Relaxed structures from a DFT study of these cases:
- the reaction O-H* + SiMe2(NMe2)2 → O-SiMe2(NMe2)* + HNMe2 (SiMe2(NMe2)2 = bis(dimethylamino)dimethylsilane) on hydroxylated monoclinic ZrO2(-111), with 4.5 bridging OH per nm²
- the reaction SiMe2(NMe2)2 → SiMe2(NMe2)* + NMe2* (SiMe2(NMe2)2 = bis(dimethylamino)dimethylsilane) on hydroxylated monoclinic ZrO2(-111), with 4.5 bridging OH per nm²
- bis(dimethylamino)dimethylsilane adsorbed on hydroxylated monoclinic ZrO2(-111), with 4.5 bridging OH per nm²

They can include metastable forms and reference structures, such as a clean host or a free molecule. Learned potentials proposed many of the starting structures, and made any amorphous part.

A slab (C4H23NO78SiZr36), relaxed in r2SCAN+rVV10 with the first 45 atoms held:
143
Lattice="11.9703 0 0 -4.9808 11.1149 0 0 0 32.5" pbc="T T F"
H 0.136 2.003 6.001
H 6.455 5.707 6.001
H 0.808 9.414 6
H 7.439 2.711 6.131
H 1.79 6.416 6.131
H -3.862 10.115 6.135
O -0.314 2.757 6.399
O 6.005 6.461 6.4
O 0.357 10.167 6.4
O 7.946 3.331 6.665
O 2.297 7.037 6.664
O -3.355 10.739 6.665
O 10.665 0.424 7.316
O 5.014 4.129 7.315
O -0.636 7.834 7.316
O 4.149 0.677 7.63
O 8.146 0.699 7.563
Zr 9.684 2.355 7.648
O -1.501 4.382 7.631
O 2.496 4.404 7.561
Zr 4.033 6.059 7.648
O -3.155 8.109 7.562
O 4.819 8.087 7.63
Zr -1.617 9.764 7.648
Zr 3.741 2.632 8.046
Zr -1.91 6.337 8.046
Zr 4.411 10.042 8.046
Zr 6.226 0.108 8.101
Zr 0.575 3.813 8.1
Zr 6.894 7.518 8.101
O 1.751 2.014 8.175
O 8.07 5.719 8.178
O 2.42 9.424 8.178
Zr 0.501 0.4 8.405
Zr 6.821 4.106 8.405
Zr 1.17 7.811 8.405
O 5.89 2.14 8.743
O 0.24 5.845 8.743
O 6.559 9.55 8.743
O -0.659 2.231 9.026
O 5.661 5.936 9.027
O 0.01 9.641 9.027
O 8.57 3.07 9.241
O 2.919 6.775 9.241
O -2.731 10.48 9.241
O 3.786 2.991 9.996
O -1.846 6.722 9.991
O 4.462 10.423 9.978
O 6.674 0.2 10.31
O 1.037 3.89 10.331
O 7.352 7.591 10.306
O 0.249 0.322 10.54
O 6.561 4.018 10.543
O 0.911 7.721 10.545
Zr 5.554 2.029 10.845
Zr 6.233 9.438 10.84
Zr -0.091 5.739 10.858
O -1.398 4.175 11.029
O 4.922 7.874 11.04
O 4.243 0.46 11.061
Zr -0.281 2.334 11.175
Zr 6.04 6.035 11.164
Zr 0.4 9.744 11.158
Zr 8.62 3.565 11.256
Zr 2.972 7.254 11.253
Zr -2.688 10.947 11.288
O 9.735 1.745 11.397
O 4.077 5.421 11.397
O -1.545 9.138 11.447
Zr 8.427 0.172 11.567
Zr 2.77 3.853 11.602
Zr -2.875 7.571 11.578
O 1.772 1.841 11.932
O 8.11 5.586 11.882
O 2.468 9.282 11.854
O 7.301 2.003 12.107
O 1.65 5.694 12.122
O -4.004 9.396 12.072
O 4.544 2.901 12.447
O 5.236 10.383 12.4
O -1.096 6.608 12.464
O -0.244 2.789 13.215
O 6.072 6.427 13.183
O 0.495 10.243 13.18
O 8.976 3.663 13.397
O 3.339 7.364 13.39
O -2.37 11.025 13.516
O 8.107 0.04 13.663
O 2.422 3.737 13.706
O -3.174 7.465 13.68
Zr 7.828 5.479 14.029
Zr 2.23 9.179 14.01
Zr 1.488 1.749 14.076
O 0.925 7.59 14.238
Zr 7.789 2.089 14.313
O 6.588 3.878 14.346
Zr 2.096 5.785 14.322
Zr 4.582 3.256 14.386
Zr -1.062 7.018 14.41
Zr -3.604 9.4 14.407
Zr 5.24 10.657 14.353
O 0.276 0.131 14.526
O 6.346 8.825 14.497
Zr -0.579 10.997 14.734
O 5.839 1.481 14.765
O 9.825 1.528 14.78
Zr -1.363 3.557 14.799
O 4.168 5.199 14.805
Zr 4.967 7.24 14.759
O 0.177 5.232 14.88
O -1.494 9.043 14.97
O 3.301 1.733 15.135
O -2.322 5.484 15.103
O 3.978 9.186 15.155
O 6.76 6.385 15.741
O 1.182 9.914 15.709
O 0.371 2.63 15.789
O 8.674 3.147 16.044
O 2.999 6.847 16.027
H 7.328 7.082 16.121
H 0.878 3.294 16.268
H 8.226 3.909 16.43
H 2.59 7.639 16.392
O -3.748 8.937 16.405
H 7.363 9.118 16.798
N 4.495 0.012 17.256
H 5.99 1.52 17.257
H -1.057 8.111 17.287
Si 0.731 9.821 17.27
H 4.324 2.101 17.421
H 0.555 7.363 17.387
H 2.514 0.605 17.612
H -2.243 9.972 17.558
C 5.023 1.311 17.711
C -0.062 8.202 17.729
C -1.794 10.904 17.894
H 2.699 11.096 18.086
H 2.896 9.364 18.322
C 2.176 10.185 18.38
H 5.126 1.327 18.802
H -0.167 8.1 18.813
H -1.706 10.903 18.988
H 1.875 10.284 19.426

A slab (C4H23NO78SiZr36), relaxed in r2SCAN+rVV10 with the first 45 atoms held:
143
Lattice="11.9703 0 0 -4.9808 11.1149 0 0 0 32.5" pbc="T T F"
H 0.136 2.003 6.001
H 6.455 5.707 6.001
H 0.808 9.414 6
H 7.439 2.71 6.131
H 1.79 6.416 6.131
H -3.862 10.115 6.135
O -0.314 2.757 6.399
O 6.005 6.461 6.4
O 0.357 10.167 6.4
O 7.946 3.331 6.665
O 2.297 7.037 6.664
O -3.355 10.739 6.665
O 10.665 0.424 7.316
O 5.014 4.129 7.315
O -0.636 7.834 7.316
O 4.15 0.677 7.63
O 8.146 0.699 7.563
Zr 9.684 2.355 7.648
O -1.501 4.382 7.631
O 2.496 4.404 7.561
Zr 4.033 6.059 7.648
O -3.154 8.109 7.562
O 4.819 8.087 7.63
Zr -1.617 9.764 7.648
Zr 3.741 2.632 8.046
Zr -1.91 6.337 8.046
Zr 4.411 10.042 8.046
Zr 6.226 0.108 8.101
Zr 0.575 3.813 8.1
Zr 6.894 7.518 8.101
O 1.75 2.014 8.175
O 8.07 5.719 8.178
O 2.42 9.424 8.178
Zr 0.501 0.4 8.405
Zr 6.821 4.106 8.405
Zr 1.17 7.811 8.405
O 5.89 2.14 8.743
O 0.24 5.845 8.743
O 6.559 9.55 8.743
O -0.659 2.231 9.026
O 5.661 5.936 9.027
O 0.01 9.641 9.027
O 8.57 3.07 9.241
O 2.919 6.775 9.241
O -2.731 10.48 9.241
O 3.785 2.987 9.998
O -1.845 6.72 9.988
O 4.46 10.423 9.978
O 6.673 0.202 10.311
O 1.038 3.886 10.333
O 7.348 7.59 10.304
O 0.249 0.323 10.54
O 6.561 4.018 10.544
O 0.912 7.721 10.544
Zr 5.554 2.029 10.845
Zr 6.229 9.44 10.842
Zr -0.089 5.738 10.857
O -1.398 4.176 11.029
O 4.92 7.876 11.045
O 4.245 0.459 11.066
Zr -0.282 2.333 11.175
Zr 6.04 6.035 11.165
Zr 0.4 9.744 11.157
Zr 8.62 3.57 11.258
Zr 2.972 7.252 11.253
Zr -2.687 10.943 11.289
O 9.731 1.751 11.395
O 4.075 5.418 11.394
O -1.543 9.135 11.442
Zr 8.429 0.177 11.569
Zr 2.771 3.85 11.605
Zr -2.876 7.57 11.57
O 1.775 1.834 11.937
O 8.108 5.59 11.885
O 2.466 9.284 11.855
O 7.299 2.005 12.113
O 1.65 5.691 12.121
O -4.003 9.395 12.062
O 5.237 10.4 12.399
O 4.548 2.901 12.451
O -1.092 6.609 12.457
O -0.248 2.782 13.212
O 6.065 6.419 13.181
O 0.48 10.231 13.189
O 8.973 3.67 13.399
O 3.337 7.36 13.389
O -2.373 10.996 13.521
O 8.104 0.04 13.664
O 2.419 3.731 13.709
O -3.159 7.473 13.666
Zr 7.816 5.492 14.039
Zr 2.237 9.174 14.005
Zr 1.486 1.741 14.075
O 0.92 7.596 14.242
Zr 7.787 2.092 14.315
Zr 2.093 5.783 14.321
Zr 4.581 3.253 14.39
O 6.587 3.88 14.354
Zr -1.065 7.022 14.401
O 6.337 8.822 14.422
Zr -3.638 9.39 14.404
Zr 5.237 10.657 14.359
O 0.273 0.13 14.542
Zr -0.579 10.977 14.748
O 5.843 1.486 14.803
O 9.817 1.533 14.782
Zr -1.366 3.563 14.795
O 4.164 5.196 14.805
Zr 4.966 7.238 14.768
O 0.167 5.234 14.87
O 3.299 1.715 15.123
O -2.324 5.499 15.105
O -1.499 9.041 15.056
O 3.982 9.183 15.158
O 6.746 6.413 15.729
O 1.213 9.943 15.698
O 0.372 2.636 15.783
O 8.683 3.167 16.044
O 2.974 6.837 16.02
H 7.263 7.169 16.105
H 0.876 3.306 16.257
O -3.888 8.746 16.345
H 8.24 3.934 16.426
H 2.522 7.6 16.395
H -3.055 8.65 16.813
N 4.584 0.113 17.286
H 7.71 1.141 17.307
H 5.476 2.028 17.251
Si 1.138 10.307 17.276
H 3.727 2.016 17.545
H -2.484 11.024 17.568
H -1.558 9.519 17.697
H 3.479 10.725 17.747
C 4.667 1.505 17.76
C 7.553 0.211 17.858
H 0.318 8.031 17.871
C -1.551 10.582 17.93
C 0.993 8.767 18.314
H 1.972 8.293 18.426
H 4.848 1.543 18.841
H 7.46 0.468 18.917
H -1.519 10.7 19.02
H 0.632 8.989 19.322

A slab (C6H30N2O78SiZr36), relaxed in r2SCAN+rVV10 with the first 45 atoms held:
153
Lattice="11.9703 0 0 -4.9808 11.1149 0 0 0 32.5" pbc="T T F"
H 0.136 2.003 6.001
H 6.455 5.707 6.001
H 0.808 9.414 6
H 7.439 2.71 6.131
H 1.79 6.416 6.131
H -3.862 10.115 6.135
O -0.314 2.757 6.399
O 6.005 6.461 6.4
O 0.357 10.167 6.4
O 7.946 3.331 6.665
O 2.297 7.037 6.664
O -3.355 10.739 6.665
O 10.665 0.424 7.316
O 5.014 4.129 7.315
O -0.636 7.834 7.316
O 4.15 0.677 7.63
O 8.146 0.699 7.563
Zr 9.684 2.355 7.648
O -1.501 4.382 7.631
O 2.496 4.404 7.561
Zr 4.033 6.059 7.648
O -3.154 8.109 7.562
O 4.819 8.087 7.63
Zr -1.617 9.764 7.648
Zr 3.741 2.632 8.046
Zr -1.91 6.337 8.046
Zr 4.411 10.042 8.046
Zr 6.226 0.108 8.101
Zr 0.575 3.813 8.1
Zr 6.894 7.518 8.101
O 1.75 2.014 8.175
O 8.07 5.719 8.178
O 2.42 9.424 8.178
Zr 0.501 0.4 8.405
Zr 6.821 4.106 8.405
Zr 1.17 7.811 8.405
O 5.89 2.14 8.743
O 0.24 5.845 8.743
O 6.559 9.55 8.743
O -0.659 2.231 9.026
O 5.661 5.936 9.027
O 0.01 9.641 9.027
O 8.57 3.07 9.241
O 2.919 6.775 9.241
O -2.731 10.48 9.241
O 3.8 3.003 9.994
O -1.853 6.734 9.989
O 4.46 10.407 9.995
O 6.69 0.205 10.313
O 1.03 3.888 10.331
O 7.354 7.604 10.331
O 0.251 0.314 10.544
O 6.567 4.018 10.546
O 0.912 7.727 10.54
Zr 5.569 2.03 10.848
Zr -0.128 5.758 10.907
Zr 6.219 9.444 10.864
O 4.243 0.475 11.01
O -1.409 4.163 11.026
O 4.918 7.879 11.061
Zr 0.409 9.743 11.121
Zr -0.277 2.338 11.161
Zr 6.051 6.047 11.159
Zr 2.964 7.249 11.244
Zr 8.62 3.55 11.253
Zr -2.674 10.968 11.255
O 9.729 1.743 11.387
O 4.085 5.425 11.392
O -1.538 9.158 11.451
Zr 8.449 0.163 11.614
Zr 2.773 3.856 11.584
Zr -2.808 7.54 11.625
O 1.779 1.863 11.899
O 8.109 5.581 11.894
O 2.454 9.285 11.87
O 7.3 1.997 12.137
O 1.655 5.684 12.099
O -3.986 9.396 12.112
O 4.563 2.897 12.467
O -1.135 6.581 12.485
O 5.246 10.399 12.454
O 0.483 10.323 13.121
O -0.236 2.766 13.198
O 6.077 6.407 13.192
O 8.945 3.664 13.4
O 3.305 7.342 13.367
O -2.392 11.08 13.433
O 8.078 0.034 13.719
O 2.428 3.73 13.701
O -3.181 7.456 13.763
Zr 1.492 1.772 14.044
Zr 7.85 5.479 14.013
Zr 2.175 9.171 14.005
O 0.872 7.609 14.125
Zr -3.638 9.452 14.247
Zr 7.789 2.085 14.343
Zr 2.043 5.782 14.283
Zr 4.585 3.259 14.407
O 6.336 8.796 14.423
O 6.602 3.9 14.481
Zr 5.228 10.639 14.474
O 0.304 0.129 14.595
Zr -0.579 11.005 14.638
O 9.838 1.531 14.729
Zr -1.081 7.064 14.696
Zr 4.91 7.245 14.693
O 5.841 1.484 14.814
Zr -1.364 3.572 14.772
O 0.147 5.201 14.785
O 4.159 5.207 14.819
O -1.652 9.193 14.981
O 3.304 1.714 15.144
O -2.369 5.429 15.133
O 3.929 9.134 15.089
O 0.941 9.881 15.717
O 0.384 2.658 15.775
O 6.698 6.486 15.825
O 2.871 6.82 15.994
O 8.753 3.099 16.076
H 0.549 9.078 16.126
H 0.887 3.332 16.245
H 2.357 7.512 16.427
H 7.463 7.968 16.368
H 8.348 3.882 16.461
H 6.5 5.781 16.451
O 7.899 8.856 16.483
N -0.553 7.287 16.799
H 1.48 0.832 17.003
H 0.676 5.578 17.001
H -1.658 9.019 17.217
N 5.656 10.442 17.217
H 11.118 1.39 17.265
H 9.403 1.036 17.408
H 3.625 9.875 17.394
H 4.752 8.532 17.51
C 0.006 6.203 17.588
C 10.398 0.706 17.707
C -1.229 8.168 17.734
Si 7.281 9.86 17.664
C 4.599 9.578 17.784
C 1.473 0.154 17.855
H -0.786 5.552 18.004
H -2.498 10.881 18.009
H -2.049 7.651 18.264
H 0.578 6.586 18.448
H -0.538 8.532 18.514
H 1.213 0.745 18.736
H 10.46 0.76 18.804
H 4.576 9.645 18.879
H 6.648 7.922 19.105
C 7.195 8.859 19.23
H -3.762 8.612 19.552
H 6.714 9.416 20.038

A slab (C6H30N2O78SiZr36), relaxed in r2SCAN+rVV10 with the first 45 atoms held:
153
Lattice="11.9703 0 0 -4.9808 11.1149 0 0 0 32.5" pbc="T T F"
H 0.136 2.003 6.001
H 6.455 5.707 6.001
H 0.808 9.414 6
H 7.439 2.71 6.131
H 1.79 6.416 6.131
H -3.862 10.115 6.135
O -0.314 2.757 6.399
O 6.005 6.461 6.4
O 0.357 10.167 6.4
O 7.946 3.331 6.665
O 2.297 7.037 6.664
O -3.355 10.739 6.665
O 10.665 0.424 7.316
O 5.014 4.129 7.315
O -0.636 7.834 7.316
O 4.15 0.677 7.63
O 8.146 0.699 7.563
Zr 9.684 2.355 7.648
O -1.501 4.382 7.631
O 2.496 4.404 7.561
Zr 4.033 6.059 7.648
O -3.154 8.109 7.562
O 4.819 8.087 7.63
Zr -1.617 9.764 7.648
Zr 3.741 2.632 8.046
Zr -1.91 6.337 8.046
Zr 4.411 10.042 8.046
Zr 6.226 0.108 8.101
Zr 0.575 3.813 8.1
Zr 6.894 7.518 8.101
O 1.75 2.014 8.175
O 8.07 5.719 8.178
O 2.42 9.424 8.178
Zr 0.501 0.4 8.405
Zr 6.821 4.106 8.405
Zr 1.17 7.811 8.405
O 5.89 2.14 8.743
O 0.24 5.845 8.743
O 6.559 9.55 8.743
O -0.659 2.231 9.026
O 5.661 5.936 9.027
O 0.01 9.641 9.027
O 8.57 3.07 9.241
O 2.919 6.775 9.241
O -2.731 10.48 9.24
O 3.787 3.014 9.977
O -1.864 6.692 10.01
O 4.477 10.416 9.987
O 6.677 0.178 10.296
O 1.018 3.916 10.321
O 7.368 7.594 10.342
O 0.243 0.305 10.545
O 6.57 4.028 10.54
O 0.911 7.723 10.544
Zr 5.556 2.028 10.836
Zr -0.113 5.748 10.875
Zr 6.241 9.436 10.858
O 4.249 0.468 11.047
O 4.924 7.884 11.025
O -1.409 4.163 11.073
Zr -0.272 2.335 11.151
Zr 6.044 6.043 11.166
Zr 0.39 9.737 11.159
Zr 8.613 3.527 11.287
Zr 2.971 7.276 11.253
Zr -2.678 10.952 11.251
O 9.751 1.72 11.423
O 4.08 5.46 11.389
O -1.573 9.126 11.39
Zr 8.425 0.155 11.558
Zr 2.775 3.888 11.564
Zr -2.851 7.546 11.644
O 1.793 1.875 11.849
O 8.102 5.54 11.931
O 2.456 9.292 11.88
O 7.286 1.975 12.059
O 1.654 5.721 12.126
O -3.993 9.39 12.139
O 4.57 3.002 12.391
O -1.088 6.609 12.505
O 5.233 10.32 12.451
O -0.215 2.788 13.185
O 6.077 6.482 13.196
O 0.416 10.124 13.172
O 3.331 7.387 13.4
O -2.334 11.067 13.387
O 8.887 3.556 13.496
O 8.137 0.058 13.651
O 2.441 3.744 13.659
O -3.242 7.424 13.755
Zr 1.546 1.76 13.991
Zr 7.805 5.438 14.044
Zr 2.156 9.204 14.036
O 0.246 0.188 14.298
Zr 4.557 3.241 14.347
Zr 2.151 5.804 14.305
Zr -3.562 9.481 14.33
O 5.657 1.416 14.403
Zr 7.657 1.973 14.378
O 0.954 7.581 14.411
Zr 5.244 10.725 14.394
Zr -1.057 6.945 14.524
O 6.592 3.826 14.625
Zr -0.695 10.955 14.746
Zr -1.252 3.544 14.767
O 0.226 5.154 14.842
O 4.163 5.222 14.785
Zr 4.971 7.299 14.776
O -1.48 8.924 14.774
O 6.462 8.916 14.807
O 9.783 1.627 15.042
O -2.348 5.359 15.042
O 3.295 1.787 15.149
O 3.979 9.23 15.12
O 0.511 2.555 15.719
O 1.085 10.146 15.716
O 6.643 6.294 15.792
O -2.659 10.551 16.029
O 3.12 6.893 16.051
H 1.609 10.914 16.076
H 1.049 3.216 16.165
H 6.291 5.482 16.179
O 7.419 1.27 16.329
H 1.876 0.208 16.398
H 2.737 7.708 16.395
H 8.258 1.1 16.764
H 8.788 6.941 16.939
H 8.298 3.26 16.986
H 8.517 5.014 17.098
H 1.606 5.112 17.126
N -1.055 6.842 17.134
H -2.355 8.497 17.107
H -0.123 8.736 17.071
N -1.661 3.879 17.3
H 0.98 7.399 17.365
C -2.371 7.46 17.447
H 10.14 1.8 17.547
C 8.845 4.058 17.492
C -0.008 7.791 17.596
H -0.244 2.419 17.938
C 10.666 2.631 18.02
C 1.06 4.91 18.046
Si -0.765 5.284 17.974
H 1.24 3.876 18.348
H -2.575 7.466 18.524
H 8.584 3.997 18.554
H -0.073 7.981 18.677
H 1.516 5.539 18.813
H 10.372 2.681 19.074
C -1.316 5.481 19.756
H -2.395 5.563 19.89
H -0.863 6.374 20.193
H -0.971 4.63 20.349

A slab (H12O78Zr36), relaxed in r2SCAN+rVV10 with the first 45 atoms held:
126
Lattice="11.9703 0 0 -4.9808 11.1149 0 0 0 32.5" pbc="T T F"
H 0.136 2.003 6.001
H 6.455 5.707 6.001
H 0.808 9.414 6
H 7.439 2.71 6.131
H 1.79 6.416 6.131
H -3.862 10.115 6.135
O -0.314 2.757 6.399
O 6.005 6.461 6.4
O 0.357 10.167 6.4
O 7.946 3.331 6.665
O 2.297 7.037 6.664
O -3.355 10.739 6.665
O 10.665 0.424 7.316
O 5.014 4.129 7.315
O -0.636 7.834 7.316
O 4.15 0.677 7.63
O 8.146 0.699 7.563
Zr 9.684 2.355 7.648
O -1.501 4.382 7.631
O 2.496 4.404 7.561
Zr 4.033 6.059 7.648
O -3.154 8.109 7.562
O 4.819 8.087 7.63
Zr -1.617 9.764 7.648
Zr 3.741 2.632 8.046
Zr -1.91 6.337 8.046
Zr 4.411 10.042 8.046
Zr 6.226 0.108 8.101
Zr 0.575 3.813 8.1
Zr 6.894 7.518 8.101
O 1.75 2.014 8.175
O 8.07 5.719 8.178
O 2.42 9.424 8.178
Zr 0.501 0.4 8.405
Zr 6.821 4.106 8.405
Zr 1.17 7.811 8.405
O 5.89 2.14 8.743
O 0.24 5.845 8.743
O 6.559 9.55 8.743
O -0.659 2.231 9.026
O 5.661 5.936 9.027
O 0.01 9.641 9.027
O 8.57 3.07 9.241
O 2.919 6.775 9.241
O -2.731 10.48 9.24
O 3.786 3.012 9.981
O -1.862 6.697 10.002
O 4.475 10.427 9.988
O 6.676 0.179 10.302
O 1.026 3.906 10.308
O 7.361 7.595 10.335
O 0.244 0.307 10.541
O 6.568 4.03 10.54
O 0.91 7.723 10.547
Zr 5.558 2.029 10.84
Zr -0.097 5.734 10.85
Zr 6.231 9.44 10.86
O 4.249 0.464 11.05
O -1.407 4.165 11.049
O 4.921 7.883 11.028
Zr -0.269 2.327 11.124
Zr 6.04 6.041 11.177
Zr 0.391 9.739 11.169
Zr 8.608 3.54 11.285
Zr 2.967 7.274 11.261
Zr -2.676 10.95 11.26
O 9.759 1.73 11.438
O 4.081 5.456 11.399
O -1.572 9.119 11.4
Zr 8.423 0.166 11.569
Zr 2.778 3.882 11.576
Zr -2.877 7.551 11.617
O 1.791 1.868 11.867
O 8.097 5.549 11.932
O 2.457 9.297 11.886
O 7.292 1.985 12.055
O 1.65 5.709 12.117
O -3.998 9.392 12.131
O 4.567 2.991 12.402
O -1.1 6.588 12.474
O 5.229 10.328 12.454
O -0.183 2.847 13.143
O 6.09 6.499 13.205
O 0.415 10.13 13.187
O 3.332 7.382 13.4
O -2.322 11.061 13.398
O 8.904 3.597 13.489
O 8.138 0.071 13.666
O 2.444 3.745 13.677
O -3.221 7.423 13.73
Zr 1.562 1.759 14.016
Zr 2.165 9.205 14.044
Zr 7.819 5.459 14.081
O 0.247 0.206 14.275
Zr 2.151 5.807 14.33
Zr -3.557 9.481 14.342
O 5.664 1.416 14.448
Zr 7.665 1.991 14.416
Zr 4.566 3.244 14.361
Zr -1.058 6.945 14.419
O 0.944 7.586 14.359
Zr 5.246 10.731 14.397
O 6.599 3.84 14.587
Zr -1.232 3.546 14.658
O 0.217 5.185 14.842
O 4.177 5.229 14.781
Zr 4.969 7.295 14.784
O -1.478 8.898 14.799
O 6.466 8.932 14.789
Zr -0.689 10.94 14.78
O 9.808 1.664 15.005
O -2.32 5.368 15.136
O 3.989 9.224 15.112
O 3.292 1.784 15.161
O 0.428 2.579 15.735
O 1.1 10.126 15.734
O 6.671 6.337 15.777
O 3.074 6.877 16.041
O -2.666 10.544 16.019
H 1.621 10.867 16.127
H 0.953 3.212 16.236
H 6.419 5.596 16.34
H 1.872 0.181 16.428
O 7.471 1.385 16.363
H 2.637 7.635 16.446
H 8.294 1.331 16.856
